Relaxed structures from a DFT study of (3-aminopropyl)triethoxysilane adsorbed on α-cristobalite SiO2(101) with 4.9 single silanols per nm²

They can include metastable forms and reference structures, such as a clean host or a free molecule. Learned potentials proposed many of the starting structures, and made any amorphous part.

A slab (C9H39NO67Si33), relaxed in r2SCAN+rVV10 with the first 40 atoms held:
149
Lattice="12.8567 0 0 -2.0524 12.6918 0 0 0 32" pbc="T T F"
H 7.08 2.814 5
H 3.353 5.987 5
H -0.375 9.16 5
H 8.755 12.333 5
H 1.73 0.184 5.474
H 10.859 3.357 5.474
H 7.132 6.53 5.474
H 3.405 9.703 5.474
O 5.86 1.102 6.332
O 2.133 4.275 6.332
O 11.262 7.448 6.332
O 7.535 10.621 6.332
Si 6.589 2.542 6.355
Si 2.862 5.715 6.355
Si -0.866 8.888 6.355
Si 8.264 12.061 6.355
Si 2.254 0.294 6.843
O 9.267 0.518 6.773
Si 11.383 3.467 6.843
O 5.539 3.691 6.773
Si 7.656 6.64 6.843
O 1.812 6.864 6.773
Si 3.929 9.813 6.843
O 10.941 10.037 6.773
O 0 2.816 6.898
O 9.129 5.989 6.898
O 5.402 9.162 6.898
O 1.675 12.335 6.898
Si 5.232 0.017 7.345
O 2.383 1.84 7.29
Si 1.505 3.19 7.345
O 11.512 5.013 7.29
Si 10.634 6.363 7.345
O 7.785 8.186 7.29
Si 6.907 9.536 7.345
O 4.058 11.358 7.29
O 7.806 2.577 7.414
O 4.078 5.75 7.414
O 0.351 8.923 7.414
O 9.48 12.096 7.414
Si 9.109 1.722 7.845
O 10.407 2.68 7.862
Si 5.377 4.89 7.854
O 6.679 5.847 7.864
Si 1.649 8.068 7.858
O 2.957 9.014 7.864
Si 10.775 11.238 7.851
O -0.775 12.189 7.864
O 5.286 0.638 8.83
O 1.537 3.825 8.828
O 10.658 7.01 8.822
O 6.912 10.149 8.836
O 8.942 1.148 9.343
O 10.529 10.674 9.343
O 5.188 4.305 9.35
O 1.437 7.535 9.371
O 0.07 2.16 10.234
O 9.15 5.38 10.219
O 1.754 11.652 10.209
Si 4.605 0.366 10.264
Si 0.871 3.568 10.269
Si 9.972 6.776 10.256
O 5.477 8.529 10.342
Si 6.259 9.948 10.296
O 3.577 1.582 10.558
O -0.138 4.783 10.608
O 8.975 7.994 10.6
O 5.259 11.176 10.599
Si 9.404 1.4 10.87
Si 5.64 4.509 10.892
Si 1.898 7.731 10.914
Si 11.051 10.865 10.863
O -0.339 10.229 11.009
O 3.365 7.098 11.133
O 10.862 0.775 11.168
O 9.534 2.973 11.219
O 7.124 3.926 11.156
O 5.723 6.072 11.276
O -1.676 12.429 11.257
O 5.737 0.385 11.42
Si 12.419 1.122 11.377
O 2.025 3.549 11.404
Si 8.669 4.328 11.358
O 11.126 6.75 11.39
Si 4.906 7.46 11.424
O 2.004 9.276 11.373
O 7.441 9.986 11.402
Si 1.174 10.677 11.38
Si 3.348 2.669 11.732
Si -0.401 5.903 11.747
O 8.323 0.673 11.814
O 4.604 3.688 11.833
Si 8.748 9.106 11.759
Si 5.059 12.284 11.767
O 0.852 6.918 11.854
O 10.024 10.095 11.851
O -0.188 1.805 12.842
O 8.911 5 12.828
O 1.301 11.453 12.785
O 5.038 8.049 12.932
H 3.246 0.929 13.129
O 3.042 1.879 13.127
H 9.828 4.985 13.138
H 0.728 1.769 13.154
O -0.751 5.167 13.162
H 5.915 8.325 13.222
O 8.419 8.375 13.175
O 4.99 11.535 13.191
H -0.4 4.278 13.289
H 8.69 7.456 13.273
H 1.82 10.927 13.533
H 7.915 11.934 13.538
H 6.876 2.917 13.795
H 5.692 5.122 13.928
H 5.429 12.023 13.928
H 3.567 9.987 14.091
H 2.236 9.068 14.238
H 9.525 1.59 14.286
H 5.237 2.723 14.438
H 9.301 12.593 14.411
N 2.617 9.982 14.46
C 8.26 12.283 14.513
C 6.219 3.161 14.639
C 6.111 4.656 14.82
H 3.212 12.629 14.763
C 9.478 0.754 14.992
H 7.095 5.087 15.004
O 8.103 0.337 15.106
H 8.209 11.453 15.22
H 5.461 4.888 15.665
O 6.761 2.595 15.842
C 3.439 12.634 15.835
C 2.629 10.183 15.921
H 9.818 1.108 15.97
H 4.654 10.839 15.981
Si 6.986 1.009 16.116
H 1.633 10.519 16.23
H 4.618 0.374 16.336
C 3.681 11.201 16.334
H 2.833 9.24 16.441
H 3.745 11.206 17.425
O 7.588 0.904 17.626
H 7.622 2.849 18.323
H 5.245 2.128 18.376
C 7.363 1.845 18.674
C 5.931 1.812 19.164
H 5.657 0.805 19.484
H 8.051 1.577 19.479
H 5.803 2.489 20.011

A slab (C9H39NO67Si33), relaxed in r2SCAN+rVV10 with the first 40 atoms held:
149
Lattice="12.8567 0 0 -2.0524 12.6918 0 0 0 32" pbc="T T F"
H 7.08 2.814 5
H 3.353 5.987 5
H -0.375 9.16 5
H 8.755 12.333 5
H 1.73 0.184 5.474
H 10.859 3.357 5.474
H 7.132 6.53 5.474
H 3.405 9.703 5.474
O 5.86 1.102 6.332
O 2.133 4.275 6.332
O 11.262 7.448 6.332
O 7.535 10.621 6.332
Si 6.589 2.542 6.355
Si 2.862 5.715 6.355
Si -0.866 8.888 6.355
Si 8.264 12.061 6.355
Si 2.254 0.294 6.843
O 9.267 0.518 6.773
Si 11.383 3.467 6.843
O 5.539 3.691 6.773
Si 7.656 6.64 6.843
O 1.812 6.864 6.773
Si 3.929 9.813 6.843
O 10.941 10.037 6.773
O 0 2.816 6.898
O 9.129 5.989 6.898
O 5.402 9.162 6.898
O 1.675 12.335 6.898
Si 5.232 0.017 7.345
O 2.383 1.84 7.29
Si 1.505 3.19 7.345
O 11.512 5.013 7.29
Si 10.634 6.363 7.345
O 7.785 8.186 7.29
Si 6.907 9.536 7.345
O 4.058 11.358 7.29
O 7.806 2.577 7.414
O 4.078 5.75 7.414
O 0.351 8.923 7.414
O 9.48 12.096 7.414
Si 5.377 4.89 7.848
Si 1.647 8.066 7.849
Si 9.105 1.719 7.855
O 10.408 2.675 7.863
O 6.678 5.848 7.866
O 2.955 9.014 7.866
Si 10.784 11.24 7.852
O -0.774 12.197 7.863
O 5.26 0.677 8.809
O 1.545 3.837 8.82
O 10.651 7 8.828
O 6.896 10.141 8.849
O 5.178 4.283 9.332
O 1.405 7.5 9.341
O 8.924 1.149 9.356
O 10.625 10.675 9.359
O 0.089 2.143 10.195
O 9.191 5.345 10.246
O 1.86 11.612 10.211
Si 4.619 0.38 10.25
Si 0.869 3.561 10.251
Si 9.995 6.751 10.277
Si 6.286 9.931 10.334
O 5.497 8.514 10.368
O 3.532 1.532 10.592
O -0.165 4.746 10.598
O 8.996 7.964 10.639
O 5.293 11.147 10.707
Si 9.408 1.365 10.889
Si 5.66 4.47 10.863
Si 1.926 7.646 10.865
Si -1.734 10.892 10.886
O 3.39 6.983 10.994
O 10.882 0.747 11.125
O 7.137 3.868 11.097
O -0.256 10.295 11.135
O 9.543 2.935 11.255
O 5.762 6.029 11.257
O 2.074 9.196 11.306
O -1.633 12.456 11.275
O 5.782 0.472 11.356
Si 12.425 1.131 11.354
O 2.024 3.557 11.386
Si 8.669 4.288 11.364
O 11.166 6.742 11.393
Si 4.907 7.398 11.378
O 7.485 9.94 11.423
Si 1.305 10.616 11.372
Si 3.338 2.672 11.723
O 4.616 3.66 11.803
Si -0.381 5.864 11.751
O 0.899 6.846 11.824
Si 8.822 9.101 11.784
O 10.079 10.115 11.84
Si 5.031 12.308 11.824
O 8.37 0.607 11.861
O -0.209 1.856 12.804
O 8.82 4.968 12.839
O 1.557 11.349 12.81
O 5.026 7.984 12.877
H 0.697 1.812 13.141
H 2.485 11.385 13.104
O 3.008 1.966 13.159
H -0.46 4.2 13.238
H 9.722 5.03 13.18
O -0.718 5.127 13.165
H 3.331 1.063 13.273
H 8.366 7.53 13.297
O 8.696 8.433 13.258
O 4.62 11.73 13.259
H -0.786 8.448 13.388
H 3.198 5.338 13.497
H 4.524 7.53 13.601
H 5.244 11.136 13.838
H 5.891 9.277 14.009
H 3.363 9.677 14.23
H 5.554 5.061 14.326
H -0.083 9.77 14.323
C -0.715 8.882 14.386
C 3.45 5.451 14.556
H 4.581 3.636 14.703
H 11.137 9.187 14.685
N 6.044 10.049 14.656
H 7.048 10.179 14.691
O 3.65 6.861 14.808
C 4.708 4.699 14.913
O 1.129 7.407 14.937
H 2.59 5.099 15.133
C 3.05 9.594 15.277
H 2.122 10.175 15.341
H -0.804 6.999 15.427
C -0.153 7.876 15.365
Si 2.561 7.837 15.577
H 4.942 4.826 15.972
C 5.519 9.711 15.996
H 4.11 11.309 16.046
H 5.557 8.627 16.17
C 4.1 10.225 16.201
H -0.08 8.31 16.372
H 6.168 10.176 16.741
O 2.565 7.597 17.194
H 3.821 10.051 17.244
H 1.238 6.008 17.332
H 2.927 5.629 17.705
C 2.143 6.387 17.822
C 1.883 6.652 19.286
H 1.092 7.393 19.405
H 1.579 5.733 19.79
H 2.785 7.03 19.768

A slab (C9H39NO67Si33), relaxed in r2SCAN+rVV10 with the first 40 atoms held:
149
Lattice="12.8567 0 0 -2.0524 12.6918 0 0 0 32" pbc="T T F"
H 7.08 2.814 5
H 3.353 5.987 5
H -0.375 9.16 5
H 8.755 12.333 5
H 1.73 0.184 5.474
H 10.859 3.357 5.474
H 7.132 6.53 5.474
H 3.405 9.703 5.474
O 5.86 1.102 6.332
O 2.133 4.275 6.332
O 11.262 7.448 6.332
O 7.535 10.621 6.332
Si 6.589 2.542 6.355
Si 2.862 5.715 6.355
Si -0.866 8.888 6.355
Si 8.264 12.061 6.355
Si 2.254 0.294 6.843
O 9.267 0.518 6.773
Si 11.383 3.467 6.843
O 5.539 3.691 6.773
Si 7.656 6.64 6.843
O 1.812 6.864 6.773
Si 3.929 9.813 6.843
O 10.941 10.037 6.773
O 0 2.816 6.898
O 9.129 5.989 6.898
O 5.402 9.162 6.898
O 1.675 12.335 6.898
Si 5.232 0.017 7.345
O 2.383 1.84 7.29
Si 1.505 3.19 7.345
O 11.512 5.013 7.29
Si 10.634 6.363 7.345
O 7.785 8.186 7.29
Si 6.907 9.536 7.345
O 4.058 11.358 7.29
O 7.806 2.577 7.414
O 4.078 5.75 7.414
O 0.351 8.923 7.414
O 9.48 12.096 7.414
Si 1.647 8.07 7.845
Si 10.774 11.237 7.836
Si 9.107 1.718 7.856
O 10.408 2.675 7.863
Si 5.377 4.893 7.859
O 6.682 5.845 7.864
O 2.958 9.014 7.865
O -0.775 12.188 7.867
O 5.315 0.635 8.83
O 1.503 3.808 8.844
O 10.671 6.996 8.826
O 6.957 10.145 8.838
O 1.402 7.529 9.343
O 10.518 10.62 9.302
O 8.937 1.147 9.358
O 5.181 4.352 9.373
O 9.251 5.282 10.218
O 1.833 11.629 10.222
Si 4.672 0.347 10.277
O 0.111 2.137 10.315
Si 0.895 3.553 10.318
Si 10.023 6.705 10.269
O 5.564 8.459 10.293
Si 6.338 9.882 10.302
O 3.64 1.552 10.584
O 8.986 7.888 10.632
O 5.314 11.081 10.636
O -0.1 4.754 10.73
Si 11.098 10.8 10.792
Si 9.426 1.328 10.895
Si 5.667 4.514 10.913
Si 1.945 7.722 10.851
O -0.291 10.145 10.898
O 3.4 7.037 10.96
O 10.895 0.696 11.124
O 7.154 3.92 11.1
O -1.624 12.358 11.184
O 9.535 2.891 11.296
O 2.088 9.264 11.316
Si 1.201 10.625 11.328
O 5.808 0.341 11.425
Si 12.447 1.035 11.386
O 2.092 3.527 11.41
Si 8.702 4.269 11.363
O 5.734 6.059 11.388
O 11.176 6.71 11.397
Si 4.906 7.45 11.372
O 7.51 9.889 11.418
Si 3.408 2.647 11.746
O 8.38 0.554 11.845
Si -0.325 5.936 11.819
O 0.925 6.959 11.843
Si 8.829 9.024 11.777
O 10.103 10.031 11.813
Si 5.098 12.196 11.797
O 4.659 3.666 11.857
O 8.878 4.987 12.821
O 4.954 8.228 12.795
O 1.19 11.389 12.751
O -0.195 1.559 12.911
O 3.104 1.871 13.148
H 3.346 0.932 13.162
H 0.707 1.806 13.15
H 9.754 4.93 13.221
O 8.73 8.345 13.246
H 4.903 10.499 13.189
O 4.951 11.462 13.232
O -0.549 5.365 13.316
H 8.585 7.392 13.262
H 0.423 11.127 13.37
H 4.472 7.838 13.553
H -1.559 10.172 13.655
H 2.618 4.549 13.807
H 0.143 5.622 13.956
H 1.222 8.911 13.984
N -0.972 10.78 14.224
H -1.46 11.672 14.239
H 0.599 3.547 14.883
C 2.379 4.761 14.851
O 1.661 6.017 14.866
H 6.464 7.62 14.898
H -0.865 8.159 15.008
C 1.194 8.833 15.075
O 3.797 7.519 15.162
H 2.074 2.726 15.418
C 1.526 3.668 15.447
H 3.324 4.872 15.389
H 4.739 9.345 15.412
H 1.729 9.72 15.442
Si 2.203 7.383 15.59
C -0.249 8.849 15.598
C -0.889 10.23 15.586
C 6.082 7.734 15.913
C 4.711 8.365 15.899
H 10.978 10.169 16.053
H -0.283 10.914 16.188
H 6.054 6.754 16.393
H 1.268 3.896 16.483
H 6.776 8.373 16.462
H -0.28 8.484 16.628
H 4.328 8.506 16.914
O 2.121 7.3 17.22
H 3.824 6.181 17.623
H 2.284 5.391 17.987
C 2.816 6.348 18.024
C 2.89 6.857 19.444
H 3.435 7.802 19.485
H 1.888 7.022 19.84
H 3.402 6.134 20.08

A slab (C9H39NO67Si33), relaxed in r2SCAN+rVV10 with the first 40 atoms held:
149
Lattice="12.8567 0 0 -2.0524 12.6918 0 0 0 32" pbc="T T F"
H 7.08 2.814 5
H 3.353 5.987 5
H -0.375 9.16 5
H 8.755 12.333 5
H 1.73 0.184 5.474
H 10.859 3.357 5.474
H 7.132 6.53 5.474
H 3.405 9.703 5.474
O 5.86 1.102 6.332
O 2.133 4.275 6.332
O 11.262 7.448 6.332
O 7.535 10.621 6.332
Si 6.589 2.542 6.355
Si 2.862 5.715 6.355
Si -0.866 8.888 6.355
Si 8.264 12.061 6.355
Si 2.254 0.294 6.843
O 9.267 0.518 6.773
Si 11.383 3.467 6.843
O 5.539 3.691 6.773
Si 7.656 6.64 6.843
O 1.812 6.864 6.773
Si 3.929 9.813 6.843
O 10.941 10.037 6.773
O 0 2.816 6.898
O 9.129 5.989 6.898
O 5.402 9.162 6.898
O 1.675 12.335 6.898
Si 5.232 0.017 7.345
O 2.383 1.84 7.29
Si 1.505 3.19 7.345
O 11.512 5.013 7.29
Si 10.634 6.363 7.345
O 7.785 8.186 7.29
Si 6.907 9.536 7.345
O 4.058 11.358 7.29
O 7.806 2.577 7.414
O 4.078 5.75 7.414
O 0.351 8.923 7.414
O 9.48 12.096 7.414
Si 5.374 4.894 7.844
Si 9.105 1.723 7.853
O 10.411 2.671 7.865
O 6.682 5.843 7.866
Si 1.651 8.064 7.85
O 2.953 9.021 7.863
Si 10.778 11.238 7.859
O -0.773 12.19 7.865
O 5.24 0.641 8.835
O 1.535 3.808 8.832
O 10.697 6.985 8.827
O 6.95 10.16 8.835
O 5.131 4.325 9.333
O 1.465 7.476 9.341
O 8.891 1.189 9.363
O 10.569 10.691 9.367
O 9.273 5.288 10.244
O 5.502 8.461 10.213
Si 4.587 0.392 10.288
O 0.096 2.139 10.278
Si 0.89 3.555 10.284
Si 10.05 6.709 10.272
Si 6.29 9.874 10.274
O 1.741 11.674 10.274
O -0.129 4.758 10.62
O 9.001 7.904 10.57
O 5.269 11.07 10.631
O 3.585 1.602 10.652
Si 5.675 4.502 10.842
Si 9.377 1.357 10.899
Si 1.95 7.685 10.871
Si 11.046 10.855 10.909
O 7.142 3.848 10.963
O 10.849 0.732 11.083
O 3.425 7.066 11.1
O -0.338 10.232 11.107
O 2.062 9.251 11.243
O 5.817 6.059 11.263
O 5.765 0.374 11.397
Si 12.387 1.114 11.404
O 9.479 2.9 11.384
O 2.053 3.567 11.404
Si 8.648 4.292 11.357
O 11.194 6.74 11.408
Si 4.968 7.431 11.35
O 7.435 9.84 11.422
Si 1.204 10.613 11.383
O -1.72 12.405 11.361
Si 8.778 8.991 11.746
O 8.344 0.529 11.829
Si 3.389 2.741 11.793
O 4.664 3.733 11.835
Si -0.334 5.87 11.782
O 0.912 6.911 11.829
O 10.013 10.028 11.85
Si 5.033 12.209 11.757
O 8.708 5.108 12.761
O 5.167 8.127 12.817
O -0.236 1.751 12.882
O 1.335 11.235 12.875
H -0.399 2.693 13.025
H 8.594 7.209 13.059
O 8.552 8.177 13.147
O -0.521 5.104 13.184
H 6.061 8.088 13.178
H 2.216 11.472 13.187
O 4.746 11.512 13.2
O 3.268 2.111 13.279
H 4.962 10.576 13.281
H 2.47 1.61 13.471
H 6.496 2.754 13.595
H 8.436 4.593 13.565
H -0.865 5.731 13.904
H 8.535 11.977 13.91
H 9.95 1.678 13.958
H 10.674 7.467 14.217
H 5.728 5.018 14.339
H 8.572 0.646 14.36
C 6.605 3.078 14.633
C 9.553 0.98 14.705
H -0.677 7.734 14.75
O 7.947 3.592 14.782
H 4.587 3.766 14.837
N 11.417 7.064 14.784
C 8.434 12.498 14.866
C 5.598 4.146 14.984
H 10.731 4.385 14.964
H 11.477 0.138 15.178
H 6.483 2.194 15.267
H 9.026 6.171 15.576
H 8.044 11.797 15.606
O 9.387 1.653 15.963
C 10.29 4.448 15.965
H 5.72 4.458 16.022
Si 8.923 3.212 16.067
C 10.941 6.918 16.17
C 9.831 5.881 16.262
H 10.58 7.873 16.572
H 11.078 4.155 16.667
H -1.067 6.603 16.783
H 9.4 5.926 17.265
O 8.136 3.382 17.479
H 7.254 1.499 17.553
C 7.48 2.344 18.211
H 6.534 2.757 18.571
H 9.273 1.456 18.992
C 8.343 1.887 19.365
H 7.822 1.129 19.953
H 8.583 2.728 20.017

A slab (H16O64Si32), relaxed in r2SCAN+rVV10 with the first 40 atoms held:
112
Lattice="12.8567 0 0 -2.0524 12.6918 0 0 0 25" pbc="T T F"
H 7.08 2.814 5
H 3.353 5.987 5
H -0.375 9.16 5
H 8.755 12.333 5
H 1.73 0.184 5.474
H 10.859 3.357 5.474
H 7.132 6.53 5.474
H 3.405 9.703 5.474
O 5.86 1.102 6.332
O 2.133 4.275 6.332
O 11.262 7.448 6.332
O 7.535 10.621 6.332
Si 6.589 2.542 6.355
Si 2.862 5.715 6.355
Si -0.866 8.888 6.355
Si 8.264 12.061 6.355
Si 2.254 0.294 6.843
O 9.267 0.518 6.773
Si 11.383 3.467 6.843
O 5.539 3.691 6.773
Si 7.656 6.64 6.843
O 1.812 6.864 6.773
Si 3.929 9.813 6.843
O 10.941 10.037 6.773
O 0 2.816 6.898
O 9.129 5.989 6.898
O 5.402 9.162 6.898
O 1.675 12.335 6.898
Si 5.232 0.017 7.345
O 2.383 1.84 7.29
Si 1.505 3.19 7.345
O 11.512 5.013 7.29
Si 10.634 6.363 7.345
O 7.785 8.186 7.29
Si 6.907 9.536 7.345
O 4.058 11.358 7.29
O 7.806 2.577 7.414
O 4.078 5.75 7.414
O 0.351 8.923 7.414
O 9.48 12.096 7.414
Si 9.106 1.719 7.853
O 10.407 2.675 7.864
Si 5.378 4.892 7.853
O 6.68 5.848 7.863
Si 1.651 8.065 7.853
O 2.953 9.021 7.863
Si 10.78 11.238 7.853
O -0.775 12.194 7.863
O 5.248 0.659 8.824
O 1.521 3.832 8.824
O 10.65 7.006 8.823
O 6.924 10.179 8.823
O 8.915 1.146 9.353
O 5.188 4.321 9.353
O 1.461 7.492 9.352
O 10.591 10.666 9.353
O 0.043 2.19 10.243
O 9.174 5.362 10.243
O 5.445 8.536 10.241
O 1.718 11.709 10.244
Si 4.565 0.429 10.262
Si 0.838 3.602 10.262
Si 9.967 6.775 10.262
Si 6.239 9.948 10.261
O 3.557 1.648 10.586
O -0.171 4.82 10.585
O 8.957 7.992 10.586
O 5.23 11.166 10.584
Si 9.374 1.368 10.892
Si 5.648 4.543 10.892
Si 1.92 7.714 10.891
Si 11.05 10.888 10.892
O 10.844 0.763 11.156
O 7.117 3.938 11.157
O 3.39 7.109 11.156
O -0.338 10.282 11.158
O 9.49 2.937 11.255
O 5.764 6.112 11.255
O 2.036 9.283 11.253
O -1.691 12.456 11.255
O 5.722 0.448 11.394
Si 12.392 1.145 11.383
O 1.994 3.621 11.394
Si 8.665 4.318 11.383
O 11.124 6.794 11.393
Si 4.938 7.492 11.381
O 7.395 9.966 11.393
Si 1.21 10.663 11.383
Si 3.32 2.762 11.741
Si -0.407 5.933 11.741
Si 8.721 9.107 11.741
Si 4.995 12.278 11.741
O 8.314 0.588 11.833
O 4.587 3.764 11.833
O 0.86 6.934 11.833
O 9.988 10.108 11.833
O -0.226 1.825 12.844
O 8.905 4.998 12.845
O 5.176 8.174 12.842
O 1.451 11.342 12.845
H 0.679 1.777 13.182
O 2.972 2.033 13.155
H 9.811 4.952 13.18
O -0.757 5.203 13.153
H 6.082 8.127 13.179
O 8.371 8.378 13.154
H 2.357 11.296 13.181
O 4.645 11.547 13.152
H 3.376 1.177 13.332
H -0.36 4.343 13.327
H 8.77 7.519 13.329
H 5.04 10.685 13.323

The free adsorbate (C9H23NO3Si), relaxed in r2SCAN+rVV10:
37
C9H23NO3Si
N -2.41 -3.236 -1.462
C -2.129 -3.246 -0.025
C -0.941 -2.346 0.295
C -1.184 -0.874 -0.05
Si 0.281 0.217 0.233
O 0.825 0.208 1.771
C 0.532 1.176 2.774
C -0.909 1.1 3.234
O 1.463 -0.374 -0.728
C 2.789 0.153 -0.728
C 3.641 -0.659 -1.675
O -0.039 1.793 -0.097
C -0.507 2.23 -1.37
C -0.401 3.735 -1.446
H -1.639 -3.663 -1.964
H -3.23 -3.792 -1.667
H -3.018 -2.867 0.489
H -1.931 -4.252 0.374
H -0.699 -2.448 1.357
H -0.065 -2.711 -0.253
H -2.027 -0.49 0.537
H -1.49 -0.801 -1.099
H 1.21 0.971 3.607
H 0.756 2.177 2.393
H -1.148 0.094 3.582
H -1.588 1.359 2.419
H -1.083 1.8 4.054
H 3.195 0.115 0.288
H 2.765 1.205 -1.037
H 3.234 -0.619 -2.686
H 3.671 -1.702 -1.359
H 4.661 -0.273 -1.696
H 0.086 1.763 -2.166
H -1.548 1.913 -1.506
H -0.993 4.197 -0.656
H -0.767 4.095 -2.41
H 0.636 4.052 -1.328
